Relaxed surfaces of MgCuInTe3 (C2221)

Miller indices refer to the conventional cell with roughly a = 18.9 Å, b = 6.3 Å, c = 6.3 Å. A slab's termination, or an adsorbate's site, needn't be the most stable one. Unless it was free, the lattice is the bulk crystal's, which may come from another functional.

A (011) slab (10 Cu, 10 In, 10 Mg and 30 Te atoms), relaxed in r2SCAN:
60
Lattice="8.918 0 0 0 18.992 0 0 0 23.5403" pbc="T T F"
Te 4.455 2.937 7.011
Te 8.681 9.43 7.111
Te 4.324 15.934 7.14
Te 0.134 15.955 7.111
Te 0.009 3.055 7.211
Te 4.537 9.518 7.192
Mg 2.35 4.337 7.864
Mg 6.574 4.294 7.89
In 2.064 10.607 7.919
Cu 6.67 10.669 7.943
In 6.692 17.115 7.912
Cu 2.22 17.095 7.963
Cu 4.465 1.856 9.35
Cu 0.041 8.233 9.366
Te 6.681 12.731 9.416
Mg 0.022 14.396 9.422
Mg 4.427 14.391 9.448
Te 2.441 0.129 9.455
Te 6.913 6.513 9.503
Te 2.11 6.56 9.495
In 0.044 1.6 9.608
In 4.54 8.018 9.567
Te 2.214 12.703 9.726
Te 6.507 0.196 9.75
Te 4.458 3.238 11.581
Te 0.127 9.575 11.604
Mg 2.243 4.947 11.77
Mg 6.702 4.903 11.77
Cu 2.243 11.078 11.77
In 6.702 11.187 11.77
Te 4.608 15.974 11.789
Te 8.797 15.974 11.751
In 2.243 17.527 11.77
Cu 6.702 17.563 11.77
Te 4.36 9.575 11.936
Te 0.029 3.238 11.96
Te 6.898 0.196 13.79
Te 2.273 12.703 13.814
In 4.442 1.6 13.932
Te 6.492 6.513 14.038
Te 2.376 6.56 14.045
In 8.865 8.018 13.974
Te 2.045 0.129 14.086
Te 6.724 12.731 14.124
Mg 0.059 14.391 14.092
Mg 4.465 14.396 14.119
Cu 0.022 1.856 14.191
Cu 4.446 8.233 14.174
In 2.423 10.607 15.622
Cu 6.735 10.669 15.597
Cu 2.267 17.095 15.577
In 6.713 17.115 15.628
Mg 2.137 4.337 15.676
Mg 6.831 4.294 15.65
Te 4.478 3.055 16.329
Te 8.868 9.518 16.348
Te 4.723 9.43 16.429
Te 0.163 15.934 16.4
Te 4.352 15.955 16.429
Te 0.031 2.937 16.53

A (310) slab (6 Cu, 6 In, 6 Mg and 18 Te atoms), relaxed in r2SCAN:
36
Lattice="6.3099 0 0 0 13.399 0 0 0 25.7812" pbc="T T F"
Te 1.62 1.024 7.021
Te 1.4 5.594 7.151
Te 1.577 10.152 7.173
Mg 2.806 3.312 7.814
Cu 2.691 12.313 7.886
In 2.779 7.79 8.003
Mg 0.18 1.132 9.33
Te 4.689 12.384 9.447
Te 4.949 3.508 9.54
Cu 0.219 5.609 9.46
In 0.03 10.132 9.533
Te 4.918 7.669 9.762
Te 1.697 5.73 11.602
Te 1.523 1.166 11.836
In 3.283 3.378 11.83
Cu 3.258 7.793 11.755
Te 1.762 9.947 11.775
Mg 3.212 12.348 11.805
Te 4.678 7.847 13.946
Cu 0.103 1.22 14.026
In 0.128 5.635 13.951
Mg 0.057 10.065 13.977
Te 4.917 12.466 14.007
Te 4.852 3.283 14.179
Te 1.763 1.345 16.019
Te 1.794 5.505 16.241
In 3.185 12.28 16.248
Cu 3.373 3.405 16.321
Te 1.534 10.029 16.335
Mg 3.335 7.882 16.451
In 5.933 1.224 17.778
Cu 5.846 10.1 17.896
Mg 5.961 5.702 17.967
Te 4.555 3.419 18.63
Te 4.732 12.26 18.608
Te 4.775 7.99 18.761

A (201) slab (4 Cu, 4 In, 4 Mg and 12 Te atoms), relaxed in r2SCAN with the first 10 atoms held:
24
Lattice="6.302 0 0 -3.151 11.4013 0 0 0 24.4869" pbc="T T F"
Te -1.77 7.857 10.271
In 0 10.018 10.73
Te 1.478 0.824 11.28
Mg 3.151 3.035 11.582
Te 1.673 5.349 12.061
Cu 3.151 7.466 12.425
Te 1.77 9.603 12.899
Cu 0 0.34 13.373
Te 4.824 2.457 13.737
Mg 0 4.77 14.216
Te 1.46 6.266 7.346
Cu 3.073 4.709 8.21
Te 1.342 10.318 8.284
Cu 2.629 8.13 8.619
Mg 5.919 0.93 9.296
Te 4.811 3.46 9.354
In 0.135 5.821 9.73
Te -1.59 7.023 14.455
In 0.058 9.262 15.171
In 2.641 2.164 15.414
Te -1.93 11.256 15.633
Mg 2.712 6.78 16.297
Te 1.427 4.325 16.6
Te 1.508 8.867 17.44
